Relaxed surfaces of Sn3Te2Bi (P-3m1)

Miller indices refer to the conventional cell with roughly a = 4.4 Å, c = 22.3 Å. A slab's termination, or an adsorbate's site, needn't be the most stable one. Unless it was free, the lattice is the bulk crystal's, which may come from another functional.

A (0001) slab (2 Bi, 6 Sn and 4 Te atoms), relaxed in r2SCAN+rVV10 with the first 6 atoms held:
12
Lattice="4.4061 0 0 -2.203 3.8158 0 0 0 35.3096" pbc="T T F"
Sn 0 0 12.664
Bi 2.203 1.272 14.915
Bi 0 2.544 16.604
Sn 0 0 18.855
Te 2.203 1.272 20.425
Sn 0 2.544 22.721
Te 0 0 7.272
Sn 2.203 1.272 8.786
Te 0 2.544 11.124
Te 0 0 24.274
Sn 2.203 1.272 27.068
Sn 0 2.544 28.158

A (0001) slab (2 Bi, 6 Sn and 4 Te atoms), relaxed in r2SCAN+rVV10 with the first 6 atoms held:
12
Lattice="4.4061 0 0 -2.203 3.8158 0 0 0 35.5883" pbc="T T F"
Bi 0 2.544 12.74
Sn 0 0 14.991
Te 2.203 1.272 16.561
Sn 0 2.544 18.857
Te 0 0 20.425
Sn 2.203 1.272 23
Te 0 2.544 7.23
Sn 0 0 8.747
Bi 2.203 1.272 11.068
Sn 0 2.544 24.204
Te 0 0 26.911
Sn 2.203 1.272 28.504

A (10-14) slab (8 Bi, 24 Sn and 16 Te atoms), relaxed in r2SCAN+rVV10 with the first 24 atoms held:
48
Lattice="4.4061 0 0 0 27.9584 0 0 0 24.453" pbc="T T F"
Sn 0 25.69 10.427
Sn 0 7.219 10.537
Te 0 16.499 10.511
Te 0 21.126 10.489
Sn 0 2.591 10.557
Bi 0 11.91 10.556
Te 2.203 5.21 10.745
Bi 2.203 9.8 10.7
Sn 2.203 14.49 10.719
Sn 2.203 19.118 10.699
Te 2.203 0.584 10.767
Sn 2.203 23.977 10.829
Sn 2.203 23.607 13.624
Sn 2.203 5.136 13.734
Te 2.203 14.416 13.708
Te 2.203 19.042 13.686
Sn 2.203 0.508 13.754
Bi 2.203 9.827 13.753
Te 0 3.127 13.942
Bi 0 7.716 13.897
Sn 0 12.407 13.916
Sn 0 17.035 13.896
Sn 0 21.894 14.026
Te 0 26.459 13.964
Bi 0 12.199 7.533
Bi 2.203 14.252 7.459
Te 2.203 18.709 7.47
Te 0 2.8 7.592
Te 0 7.543 7.6
Sn 2.203 9.524 7.605
Sn 0 16.783 7.572
Sn 0 21.343 7.585
Sn 0 26.186 7.613
Sn 2.203 4.806 7.722
Sn 2.203 0.028 7.776
Te 2.203 23.299 7.796
Sn 2.203 14.82 16.731
Sn 2.203 19.598 16.677
Te 2.203 24.285 16.657
Sn 2.203 10.102 16.848
Sn 0 21.398 16.84
Sn 0 2.843 16.881
Bi 0 7.427 16.919
Te 0 12.083 16.853
Te 0 16.826 16.861
Sn 0 26.242 16.868
Te 2.203 0.917 16.983
Bi 2.203 5.374 16.994

A (0001) slab (8 Bi, 24 Sn and 16 Te atoms), relaxed in r2SCAN+rVV10 with the first 24 atoms held:
48
Lattice="8.8121 0 0 -4.4061 7.6315 0 0 0 35.3096" pbc="T T F"
Sn 0 0 12.664
Sn 4.406 0 12.664
Sn -2.203 3.816 12.664
Sn 2.203 3.816 12.664
Bi 2.203 1.272 14.915
Bi 6.609 1.272 14.915
Bi 0 5.088 14.915
Bi 4.406 5.088 14.915
Bi 0 2.544 16.604
Bi 4.406 2.544 16.604
Bi -2.203 6.36 16.604
Bi 2.203 6.36 16.604
Sn 0 0 18.855
Sn 4.406 0 18.855
Sn -2.203 3.816 18.855
Sn 2.203 3.816 18.855
Te 2.203 1.272 20.425
Te 6.609 1.272 20.425
Te 0 5.088 20.425
Te 4.406 5.088 20.425
Sn 0 2.544 22.721
Sn 4.406 2.544 22.721
Sn -2.203 6.36 22.721
Sn 2.203 6.36 22.721
Te 0 -0.001 7.272
Te -2.202 3.815 7.275
Te 2.202 3.816 7.277
Te 0 7.63 7.275
Sn 2.202 1.271 8.789
Sn 6.61 1.27 8.79
Sn -0.001 5.088 8.791
Sn 4.406 5.088 8.79
Te 0 2.543 11.121
Te 4.406 2.543 11.12
Te -2.203 6.359 11.121
Te 2.203 6.359 11.121
Te 0.001 0.006 24.284
Te 4.406 0.001 24.268
Te -2.19 3.821 24.278
Te 2.193 3.819 24.276
Sn -0.038 4.946 26.79
Sn 1.991 1.121 27.161
Sn 6.761 1.133 27.174
Sn 4.381 5.189 27.271
Sn 4.373 2.453 27.613
Sn 2.004 6.226 28.23
Sn -2.063 6.227 28.252
Sn -0.023 2.615 28.361
